Relaxed structures: GaTa on amorphous ZrO2

The learned potential PET-MAD made the oxide and the electrode by melting and quenching. DFT then relaxed the atoms toward forces of 0.1 eV/Å.

A periodic stack of oxide and electrode (Ga33O84Ta32Zr42), relaxed in r2SCAN:
191
Lattice="10.5 0 0 0 10.5 0 0 0 25.8833" pbc="T T T"
Zr 2.236 7.89 0.079
Zr 2.161 2.296 0.207
Zr 9.829 0.082 0.403
Zr 7.576 2.652 0.545
O 3.47 3.821 0.669
Zr 9.914 5.332 0.656
O 0.861 9.257 0.845
O 3.775 6.349 0.915
O 1.108 6.377 0.904
O 5.955 9.391 1.141
O 3.31 0.888 1.173
O 0.933 3.806 1.332
O 6.426 6.856 1.392
O 6.098 4.104 1.546
O 3.317 8.82 1.465
O 0.743 1.258 1.566
O 6.092 1.467 1.621
O 8.771 3.959 1.754
O 8.65 9.064 1.819
O 8.643 1.214 1.884
Zr 2.475 5.095 1.975
O 9.28 6.375 2.361
Zr 4.784 7.702 2.373
Zr 2.058 10.254 2.398
Zr 7.168 10.27 2.612
Zr 7.401 5.555 2.753
Zr 10.242 2.398 3.015
Zr 5.463 2.853 3.196
O 3.58 4.048 3.364
O 2.941 6.636 3.43
Zr 9.444 8.018 3.55
O 0.745 8.979 3.546
O 4.011 1.53 3.633
O 5.507 6.157 3.559
O 5.765 8.972 3.711
O 1.407 1.312 3.984
O 0.602 3.932 3.998
O 7.147 3.884 3.989
O 3.206 9.502 3.957
O 6.476 1.131 4.217
O 7.808 6.928 4.352
O 8.286 9.536 4.351
O 9.472 1.485 4.702
Zr 4.614 0.085 4.962
Zr 2.795 2.748 4.967
Zr 4.167 5.528 5
O 0.334 6.82 5.036
Zr 2.055 8.057 4.958
O 4.934 3.483 5.281
Zr 6.291 7.776 5.516
O 4.123 7.583 5.614
Zr 7.871 0.526 5.779
O 2.46 4.829 5.779
Zr 0.326 4.902 5.759
Zr 0.673 0.702 5.924
O 3.277 1.091 6.04
Zr 7.024 4.062 6.042
O 8.889 4.637 6.073
O 5.947 5.8 6.127
O 1.493 9.417 6.227
O 6.165 9.852 6.168
O 1.183 2.642 6.351
O 7.448 2.226 6.862
O 9.468 0.028 6.954
Ga 2.136 2.753 8.297
Ga 4.745 3.163 8.328
Ga 7.195 7.701 8.358
Ga 10.488 4.152 8.746
Ga 5.427 5.693 8.742
Ga 7.324 2.211 8.815
Ga 9.118 9.97 8.8
Ga 2.26 0.582 9.435
Ga 10.26 1.717 9.517
Ga 2.763 7.073 9.505
Ga 7.995 5.644 9.744
Ga 0.86 8.809 9.827
Ta 3.337 4.521 10.059
Ga 5.896 9.211 10.099
Ta 5.049 1.221 10.187
Ta 0.224 6.112 10.45
Ta 8.826 8.085 10.567
Ta 6.07 3.887 10.719
Ta 7.675 0.675 10.856
Ta 8.892 3.404 11.022
Ta 5.076 6.882 11.174
Ta 3.184 9.33 11.173
Ga 1.063 3.584 11.356
Ta 0.626 0.589 11.814
Ta 3.163 2.053 11.851
Ga 2.499 6.096 11.927
Ta 7.466 5.761 12.485
Ga 6.92 8.471 12.474
Ta 0.923 8.246 12.632
Ga 9.174 9.547 12.706
Ta 5.107 10.495 12.72
Ta 6.37 2.507 13.029
Ga 8.915 1.456 13.078
Ta 10.442 5.637 13.079
Ta 4.825 5.022 13.325
Ga 8.806 3.759 13.659
Ta 3.515 7.704 13.703
Ta 2.518 10.372 13.883
Ta 0.781 2.459 13.968
Ga 2.312 4.921 14.343
Ga 3.541 2.37 14.41
Ta 8.85 7.556 14.504
Ga 7.452 10.27 14.528
Ta 5.952 7.926 14.938
Ta 10.344 0.077 15.008
Ga 1.116 7.225 15.222
Ta 7.443 5.224 15.262
Ta 5.118 0.496 15.548
Ga 5.636 3.3 15.506
Ta 8.201 2.196 15.654
Ta 10.333 4.715 15.711
Ta 4.418 5.951 15.984
Ga 3.373 8.8 16.229
Ta 2.203 0.777 16.641
Ga 2.171 3.62 16.623
Ga 8.425 9.082 16.724
Ga 0.01 2.22 16.832
Ga 0.592 8.982 17.097
Ga 5.678 9.192 17.436
Ga 4.346 2.357 17.538
Ta 9.669 6.665 17.466
Ga 6.911 1.135 17.621
Ta 8.355 4.156 17.689
Ta 6.918 6.871 17.656
Ga 5.685 4.514 17.827
O 2.228 0.269 18.767
O 10.197 6.407 19.347
O 7.128 0.8 19.501
Zr 1.642 2.071 19.469
O 1.65 4.204 19.575
O 8.526 4.02 19.727
O 6.89 7.028 19.675
O 3.091 7.283 19.752
Zr 2.934 9.213 20.001
O 10.267 2.198 20.165
O 4.752 10.224 20.205
O 4.961 4.896 20.309
Zr 5.201 1.682 20.373
Zr 3.083 5.413 20.389
Zr 6.518 9 20.375
Zr 10.329 4.583 20.524
Zr 6.946 5.173 20.543
O 3.278 2.317 20.663
O 1.017 9.296 20.782
Zr 10.26 7.74 20.943
Zr 8.422 1.617 20.976
O 8.527 8.721 20.983
O 6.727 2.886 21.056
O 1.171 6.196 21.532
O 8.999 5.917 21.7
O 5.49 8.052 21.789
O 7.166 0.128 21.912
O 3.124 9.192 22.078
O 0.357 3.8 22.263
O 3.017 4.577 22.272
O 9.737 0.559 22.433
O 1.666 1.348 22.475
O 4.995 1.81 22.458
O 6.705 5.024 22.581
O 8.477 2.726 22.802
Zr 3.215 2.608 22.9
O 10.364 8.469 23.007
Zr 8.456 9.51 23.002
Zr 1.394 9.905 22.972
Zr 6.439 3.058 23.264
Zr 1.447 5.314 23.37
Zr 4.368 8.159 23.434
Zr 10.35 2.224 23.567
O 7.663 7.729 23.595
Zr 8.236 5.811 23.689
O 4.721 3.901 24.143
O 2.706 6.692 24.198
O 1.66 3.337 24.351
O 10.149 5.186 24.445
O 2.69 9.209 24.508
O 5.475 9.447 24.511
O 0.665 0.595 24.745
O 3.538 1.522 24.689
O 5.533 6.82 24.766
O 6.411 1.72 24.959
O 7.243 4.263 25.005
O 8.371 9.769 25.085
O 9.292 2.134 25.407
Zr 5.127 5.021 25.709
O 8.466 6.577 25.699
Zr 7.044 8.097 25.652
Zr 4.965 0.513 25.761

A periodic stack of oxide and electrode (Ga33O84Ta32Zr42), relaxed in r2SCAN:
191
Lattice="10.5 0 0 0 10.5 0 0 0 27.0089" pbc="T T T"
Zr 6.269 8.52 0.189
Zr 3.645 0.1 0.419
Zr 7.562 1.884 0.461
Zr 3.302 3.479 0.548
O 10.361 5.395 0.654
O 6.759 0.019 0.938
O 6.945 3.871 0.998
O 1.423 2.759 1.141
O 5.45 6.75 1.095
Zr 9.426 6.986 1.222
O 9.333 2.839 1.367
O 4.509 9.066 1.408
O 1.841 10.447 1.433
O 4.265 1.733 1.679
O 1.896 7.672 1.818
O 7.682 8.311 1.768
O 3.573 4.948 1.91
O 9.933 0.16 1.985
Zr 3.79 7.361 2.326
O 7.365 1.744 2.636
O 8.346 5.768 2.585
Zr 7.998 10.067 2.628
Zr 0.4 2.057 2.715
Zr 7.828 3.798 2.912
Zr 1.154 9.104 3.049
O 9.887 7.881 3.155
Zr 5.321 1.409 3.534
O 3.12 8.897 3.713
O 2.053 3.074 3.801
O 5.677 3.525 3.769
O 6.271 10.141 3.795
O 9.663 3.265 3.894
Zr 3.559 4.58 3.896
O 4.795 6.452 4.005
O 0.968 0.579 4.08
O 2.236 6.005 4.254
Zr 8.577 6.749 4.369
O 8.794 10.212 4.594
O 3.746 0.995 4.764
O 7.792 4.717 4.853
O 7.243 7.897 5.297
O 0.994 8.727 5.31
O 6.433 1.604 5.499
Zr 3.166 9.611 5.625
Zr 2.228 2.319 5.678
O 3.903 3.59 5.704
O 9.937 6.1 5.663
Zr 5.285 7.218 5.804
Zr 7.058 10.214 5.81
Zr 10.444 0.006 5.891
Zr 6.115 3.701 5.93
Zr 9.69 3.895 5.879
Zr 1.497 6.444 6.017
O 0.071 2.067 6.08
O 5.17 9.351 6.144
O 1.206 4.355 6.246
O 3.294 7.57 6.236
O 1.965 0.426 6.621
O 5.725 5.529 6.641
O 7.964 3.51 7.072
O 8.782 10.45 7.125
Ga 4.787 2.733 8.768
Ga 8.841 0.77 8.891
Ta 7.307 3.42 8.928
Ga 2.85 5.487 8.89
Ga 1.46 7.45 8.918
Ga 5.772 8.731 9.437
Ga 6.384 0.741 9.618
Ga 5.978 5.817 9.796
Ga 1.462 3.429 9.87
Ga 9.257 7.766 9.904
Ga 3.3 9.757 10.04
Ga 8.626 5.419 10.17
Ta 9.414 2.868 10.422
Ta 3.997 4.231 10.855
Ga 3.842 1.623 10.996
Ta 0.882 8.78 11.035
Ga 0.733 0.897 11.107
Ta 3.815 7.297 11.056
Ta 0.898 5.758 11.267
Ta 8.694 9.934 11.36
Ga 6.811 7.797 11.686
Ta 6.818 2.413 11.79
Ta 5.58 10.18 12.017
Ta 1.647 3.05 12.564
Ga 9.081 4.339 12.696
Ta 6.292 5.357 12.68
Ta 2.815 10.235 12.724
Ga 9.415 1.834 12.848
Ta 9.339 7.177 12.755
Ta 3.202 5.465 13.118
Ga 1.688 7.71 13.34
Ta 4.457 2.871 13.444
Ta 10.491 9.891 13.585
Ta 4.486 7.975 13.712
Ga 7.674 0.373 13.778
Ga 0.612 5.408 14.164
Ta 7.259 8.166 14.369
Ta 7.14 3.148 14.483
Ta 5.179 0.342 14.712
Ga 2.245 1.412 14.691
Ta 8.509 5.585 14.978
Ta 10.081 2.88 15.246
Ta 2.525 3.921 15.297
Ta 5.35 5.461 15.296
Ta 2.414 9.351 15.382
Ta 10.217 7.821 15.655
Ta 2.631 6.717 15.829
Ga 10.446 0.285 16.254
Ta 4.855 2.749 16.365
Ta 5.005 8.571 16.364
Ga 8.085 9.612 16.462
Ga 7.561 1.493 16.654
Ta 0.351 4.931 16.944
Ga 7.114 6.993 16.925
Ta 7.626 4.153 17.133
Ga 3.923 0.451 17.233
Ta 1.775 2.213 17.307
Ga 2.96 4.619 17.809
Ga 9.706 2.632 18.007
Ga 4.678 6.541 18.046
Ga 1.131 7.381 18.092
Ga 9.053 6.342 18.283
Ga 1.298 10.049 18.278
Ga 5.378 4.211 18.697
Ga 3.725 8.922 18.663
O 1.648 6.907 20.001
O 9.155 6.517 20.403
O 4.739 3.593 20.477
Zr 0.331 5.434 20.628
O 3.587 9.141 20.566
O 1.151 3.537 20.663
O 7.329 8.788 20.686
O 7.975 2.233 20.766
O 9.718 0.248 21.01
Zr 7.537 0.156 21.167
O 5.662 0.876 21.166
Zr 10.004 2.383 21.169
Zr 6.458 3.444 21.519
Zr 2.904 7.416 21.486
O 2.829 1.873 21.709
Zr 3.096 3.874 21.742
Zr 7.922 7.262 21.848
Zr 3.91 0.278 21.885
O 4.215 6.001 21.874
O 9.489 4.184 21.994
O 6.965 5.316 22.156
O 1.672 5.568 22.257
O 1.474 8.375 22.552
Zr 0.095 9.943 22.646
O 9.238 8.489 22.823
O 4.902 3.779 23.015
O 10.112 1.611 23.13
O 6.306 7.81 23.091
O 7.474 0.071 23.202
O 4.066 9 23.169
O 1.99 0.058 23.41
O 7.304 2.727 23.382
O 2.439 3.535 23.741
Zr 5.378 6.126 23.674
O 4.678 0.99 23.75
Zr 8.536 4.429 23.882
O 8.578 6.425 23.857
Zr 5.85 9.599 24.203
O 3.316 6.699 24.288
Zr 2.426 8.603 24.439
Zr 2.203 1.698 24.536
Zr 1.672 5.425 24.461
Zr 8.633 1.194 24.617
Zr 5.436 2.761 24.709
O 10.043 9.953 24.691
O 10.365 4.644 24.801
O 6.62 4.745 24.8
O 0.822 7.325 24.871
Zr 9.193 7.97 25.012
O 7.441 9.042 25.445
O 6.66 1.462 25.624
O 5.597 7.017 25.558
O 8.704 3.073 25.653
O 0.691 1.751 25.779
O 4.846 9.634 25.95
O 2.166 9.929 25.985
O 3.579 1.833 26.056
O 2.03 4.395 26.233
O 4.806 4.051 26.285
O 8.96 0.714 26.595
Zr 0.007 3.671 26.733
O 8.043 6.704 26.682
Zr 6.316 5.464 26.78
Zr 0.287 10.387 26.927
O 10.046 8.515 26.963

A periodic stack of oxide and electrode (Ga33O84Ta32Zr42), relaxed in r2SCAN:
191
Lattice="10.5 0 0 0 10.5 0 0 0 26.3749" pbc="T T T"
Zr 6.694 6.189 0.025
O 8.925 4.424 0.118
Zr 1.843 5.623 0.129
Zr 3.838 8.492 0.081
O 0.588 0.831 0.172
Zr 7.878 2.557 0.245
Zr 2.068 2.28 0.433
O 6.038 1.717 0.721
O 4.965 6.827 0.737
O 8.504 0.656 0.826
O 6.527 4.309 0.995
O 2.504 7.212 1.32
O 6.835 9.038 1.304
O 2.154 4.075 1.453
O 8.151 6.646 1.451
O 3.65 1.371 1.582
Zr 4.865 3.462 1.71
O 0.328 5.967 1.792
O 9.524 8.996 1.762
Zr 5.628 0.139 2.045
Zr 10.073 0.641 2.133
O 8.806 2.735 2.202
Zr 9.098 4.898 2.163
O 4.139 9.156 2.183
O 1.22 1.937 2.448
O 1.253 9.841 2.504
Zr 0.798 7.832 2.554
O 4.005 4.995 2.846
Zr 4.164 7.014 2.924
Zr 7.816 8.172 2.92
O 5.739 2.325 3.11
Zr 2.699 0.573 3.218
O 6.216 6.898 3.194
Zr 1.867 3.958 3.528
O 7.092 10.107 3.47
O 10.349 4.028 3.699
O 7.838 4.726 3.888
O 2.288 7.567 3.914
O 9.764 7.486 3.955
O 9.606 0.878 4.114
O 3.161 2.559 4.132
O 4.538 0.284 4.214
Zr 8.779 2.812 4.443
Zr 5.102 2.499 5.049
Zr 6.52 5.954 5.049
O 4.499 6.847 5.025
O 7.497 8.098 5.038
O 1.815 0.302 5.087
O 1.999 5.064 5.144
O 7.096 1.742 5.384
Zr 7.175 10.179 5.482
O 5.573 4.299 5.553
Zr 2.615 6.752 5.865
Zr 9.401 7.648 5.955
Zr 0.135 0.708 6.141
O 9.912 2.506 6.081
Zr 3.645 10.271 6.088
O 9.07 9.755 6.235
O 8.174 6.06 6.353
O 0.873 7.92 6.44
O 5.666 9.588 6.607
O 4.223 1.631 6.774
O 3.288 8.456 7.041
Ta 1.638 9.249 8.179
Ga 8.087 5.58 8.315
Ga 3.015 5.212 8.354
Ta 4.735 9.031 8.407
Ta 3.69 1.083 8.663
Ga 5.579 5.874 8.752
Ga 0.048 6.228 8.843
Ga 9.557 10.066 8.78
Ga 0.028 3.621 9.254
Ga 2.542 3.213 9.754
Ga 8.241 1.396 9.916
Ga 2.783 7.151 9.95
Ga 7.818 8.578 9.954
Ta 0.948 1.017 10.052
Ta 5.809 0.068 10.531
Ta 0.336 8.463 10.482
Ga 6.059 2.897 10.619
Ta 3.017 9.621 10.602
Ta 5.337 7.783 10.823
Ta 4.175 4.996 11.089
Ta 1.291 5.269 11.149
Ga 6.896 5.329 11.162
Ga 9.244 6.281 11.393
Ta 9.142 3.366 11.596
Ta 3.756 1.768 11.672
Ga 9.463 0.269 11.96
Ga 1.268 2.719 12.3
Ta 2.429 7.443 12.722
Ta 7.295 8.691 12.71
Ta 7.129 1.34 12.836
Ta 1.516 10.425 12.793
Ta 4.557 9.781 12.88
Ga 10.208 8.197 13.013
Ga 5.043 6.784 13.326
Ga 7.788 4.229 13.586
Ta 2.938 4.648 13.595
Ta 0.06 4.889 13.639
Ga 5.063 2.871 13.858
Ta 9.93 2.093 14.205
Ta 2.659 1.792 14.503
Ga 8.681 6.882 14.496
Ta 8.636 10.095 14.59
Ta 3.101 9.278 15.148
Ta 5.538 0.314 15.193
Ga 6.083 5.12 15.249
Ta 1.016 7.509 15.222
Ta 6.352 8.028 15.327
Ga 0.713 10.376 15.427
Ta 7.283 2.416 15.473
Ta 3.651 6.541 15.78
Ga 1.552 4.419 15.938
Ga 9.404 4.172 16.171
Ta 4.252 3.478 16.407
Ga 9.31 1.183 16.914
Ga 9.499 8.572 16.856
Ga 3.383 0.81 17.007
Ga 1.201 2.066 16.97
Ga 8.082 6.461 17.053
Ga 4.757 8.924 17.344
Ta 7.27 9.954 17.417
Ga 5.7 1.58 17.562
Ta 5.535 6.194 17.73
Ga 2.218 8.27 17.745
Ta 7.075 3.955 17.753
Ga 2.801 5.471 17.995
O 7.477 3.18 19.503
O 7.356 10.069 19.48
O 5.324 6.545 19.707
O 2.679 4.921 19.846
Zr 6.602 1.34 20.227
Zr 5.674 8.517 20.334
O 0.121 3.217 20.427
Zr 4.675 4.689 20.366
O 7.67 7.85 20.43
O 4.821 2.689 20.509
O 0.921 7.091 20.485
O 0.237 10.106 20.487
Zr 1.854 8.778 20.721
O 5.127 0.005 20.773
O 9.341 5.463 20.935
Zr 8.837 9.537 20.934
Zr 0.929 5.144 20.992
Zr 8.672 3.584 21.05
O 8.838 1.392 21.21
O 3.758 8.092 21.222
O 2.442 0.264 21.486
Zr 0.727 1.476 21.46
O 6.772 4.873 21.523
Zr 4.061 1.386 22.001
O 2.398 2.708 21.99
Zr 7.893 6.589 22.016
O 6.542 2.076 22.174
O 9.403 8.136 22.29
O 4.31 5.143 22.406
O 6.047 7.679 22.425
O 7.495 10.046 22.38
O 1.884 5.862 22.654
O 0.483 3.936 22.93
Zr 3.612 7.078 23.028
O 1.769 8.401 22.98
O 8.363 3.518 23.074
O 10.474 0.795 23.21
Zr 6.091 3.93 23.297
Zr 8.181 1.372 23.429
O 4.909 0.276 23.576
O 4.31 2.869 23.614
Zr 2.495 4.061 23.633
O 9.091 6.023 23.59
Zr 0.124 7.472 23.799
Zr 6.186 9.181 23.89
Zr 9.784 4.273 24.55
O 4.486 8.105 24.5
O 6.494 5.328 24.592
O 6.647 2.484 24.759
Zr 1.117 10.43 24.847
O 3.068 5.783 24.884
O 7.513 10.496 24.86
O 2.676 1.22 25.042
O 10.002 8.981 25.005
O 9.199 2.298 25.069
Zr 4.845 1.508 25.321
O 0.329 6.117 25.32
O 7.223 7.927 25.253
O 1.323 3.712 25.384
O 2.087 8.92 25.662
O 3.98 3.189 26.222
O 4.951 10.138 26.215
Zr 8.375 9.297 26.301

A periodic stack of oxide and electrode (Ga33O84Ta32Zr42), relaxed in r2SCAN:
191
Lattice="10.5 0 0 0 10.5 0 0 0 25.4349" pbc="T T T"
Zr 6.927 5.382 0.428
Zr 3.656 7.074 0.448
O 2.545 0.038 0.459
Zr 9.744 3.704 0.542
O 4.899 8.765 0.52
Zr 8.77 8.769 0.531
O 1.007 2.397 0.582
O 8.5 1.931 0.705
O 1.849 7.89 0.993
Zr 6.403 1.974 1.074
O 10.459 10.103 1.215
O 0.725 4.825 1.279
O 7.296 7.491 1.341
O 5.157 6.009 1.353
O 3.129 3.659 1.65
O 6.183 3.842 1.805
O 9.796 7.523 1.776
O 5.173 0.576 1.931
O 7.845 9.932 1.884
O 8.383 5.038 1.987
Zr 1.835 9.554 2.214
Zr 5.943 9.034 2.33
Zr 0.992 6.426 2.418
Zr 9.387 0.921 2.487
O 3.156 6.543 2.577
O 9.825 2.938 2.666
Zr 1.507 2.979 2.805
Zr 4.369 4.756 2.829
O 1.119 0.859 3.112
O 7.406 1.742 3.121
O 3.786 9.246 3.131
Zr 8.329 6.888 3.209
Zr 7.686 3.781 3.508
O 1.715 4.783 3.708
O 6.288 7.564 3.703
O 1.343 8.309 3.756
O 3.479 2.604 3.923
O 10.216 6.256 4.027
Zr 4.264 0.685 4.144
O 5.764 3.943 4.186
O 6.157 10.098 4.238
O 9.359 0.567 4.491
O 7.865 5.436 4.599
Zr 3.249 7.417 4.613
O 4.059 5.535 4.769
O 8.611 8.163 4.795
O 0.807 2.741 4.952
O 2.687 0.235 5.242
Zr 7.393 1.08 5.189
Zr 0.785 0.736 5.424
O 7.96 3.016 5.531
O 5.356 1.652 5.588
Zr 1.025 4.649 5.619
Zr 4.463 3.588 5.72
Zr 10.328 7.554 5.721
Zr 6.563 8.369 5.654
O 1.72 6.707 5.813
O 4.508 8.316 5.816
O 0.322 9.41 6.434
O 9.81 5.509 6.517
O 7.64 10.036 6.484
O 2.663 4.128 6.623
Zr 7.661 4.89 6.665
O 6.922 6.704 6.69
O 5.766 4.088 7.173
Ga 4.839 9.406 7.926
Ga 2.979 0.718 8.155
Ga 0.545 1.817 8.244
Ga 2.837 4.704 8.53
Ta 0.446 9.408 8.464
Ta 7.387 9.94 8.457
Ga 9.739 5.725 8.565
Ga 7.591 2.164 9.208
Ta 5.457 3.947 9.225
Ga 6.678 6.486 9.36
Ga 4.198 6.598 9.484
Ta 1.433 6.866 9.532
Ga 3.019 8.96 9.525
Ga 5.342 1.033 9.608
Ga 0.6 3.961 9.698
Ta 8.989 7.969 9.792
Ta 3.142 2.572 10.117
Ta 9.276 0.282 10.335
Ga 1.411 0.637 10.384
Ta 8.121 4.572 10.423
Ta 5.951 8.824 10.576
Ta 2.721 4.972 11.441
Ta 0.918 8.702 11.408
Ta 3.725 0.061 11.71
Ga 3.459 7.747 11.767
Ga 8.082 2.202 11.875
Ta 5.332 2.957 11.902
Ta 10.231 6.005 11.921
Ga 7.648 6.904 11.903
Ta 5.321 5.74 12.082
Ta 0.019 3.307 12.227
Ga 6.365 0.404 12.277
Ta 8.659 9.186 12.556
Ta 0.388 0.608 12.846
Ga 2.735 2.429 12.787
Ta 7.589 4.52 13.322
Ta 5.494 8.575 13.366
Ga 1.669 4.639 13.831
Ga 0.384 7.663 13.871
Ta 2.55 9.35 14.023
Ta 3.272 6.686 14.186
Ga 9.048 2.18 14.365
Ta 4.439 0.836 14.516
Ta 4.304 4.064 14.498
Ta 8.232 7.401 14.64
Ga 5.845 6.227 14.733
Ga 7.222 10.281 14.672
Ga 6.495 2.521 14.785
Ta 9.792 4.918 14.807
Ta 1.187 2.213 14.989
Ta 9.949 9.922 15.096
Ga 2.419 0.074 16.382
Ta 7.473 4.698 16.445
Ga 10.228 7.062 16.366
Ga 2.085 7.693 16.427
Ta 4.478 8.727 16.403
Ta 1.543 4.811 16.629
Ga 3.157 2.628 16.734
Ga 9.747 3.064 16.692
Ga 6.017 0.726 16.851
Ta 4.204 5.857 16.914
Ga 8.131 9.441 16.96
Ga 6.631 7.275 17.094
Ga 0.075 0.791 17.28
Ga 5.471 3.165 17.329
O 7.771 4.8 18.471
O 4.448 9.283 18.499
O 1.163 4.556 18.629
O 0.743 0.786 19.037
O 4.076 5.885 19.001
O 1.404 7.534 19.031
Zr 3.088 0.611 19.148
Zr 3.135 4.046 19.207
Zr 9.661 4.184 19.247
O 6.599 7.408 19.192
Zr 3.33 7.753 19.375
O 7.627 0.179 19.818
Zr 6.161 9.305 19.894
O 8.672 2.516 19.951
O 9.221 6.129 19.981
O 5.091 0.704 20.117
Zr 7.015 5.753 20.223
Zr 9.684 0.674 20.342
Zr 6.623 2.016 20.314
O 2.779 2.27 20.306
O 2.518 9.683 20.414
O 5.951 3.952 20.497
Zr 0.235 7.323 20.578
O 9.913 9.104 20.813
O 2.627 4.677 21.106
O 4.664 8.401 21.085
O 10.464 4.102 21.221
O 2.149 7.26 21.579
O 7.208 8.424 21.631
O 0.391 1.38 21.712
O 5.426 6.074 21.822
Zr 1.58 2.925 21.912
O 7.862 5.063 22.081
O 8.482 0.415 22.215
Zr 2.94 9.081 22.302
O 6.717 2.306 22.358
O 9.975 7.056 22.611
Zr 8.903 8.978 22.702
Zr 6.024 4.24 22.841
Zr 2.979 5.686 22.812
Zr 9.681 5.042 22.97
Zr 5.809 7.75 23.002
O 4.058 3.928 23.237
O 4.591 9.852 23.289
O 1.306 4.544 23.407
O 1.429 9.639 23.462
O 2.145 1.903 23.703
O 3.734 7.501 23.661
Zr 8.038 1.587 23.817
O 9.6 2.927 23.947
O 6.035 6.054 24.202
O 7.661 8.285 24.182
O 9.401 10.229 24.418
Zr 0.888 0.562 24.725
O 6.872 3.528 24.714
O 6.54 0.643 24.908
O 8.954 5.312 24.895
O 3.018 5.437 24.987
Zr 4.474 0.148 25.103
Zr 2.844 3.373 25.054
O 4.472 2.174 25.373
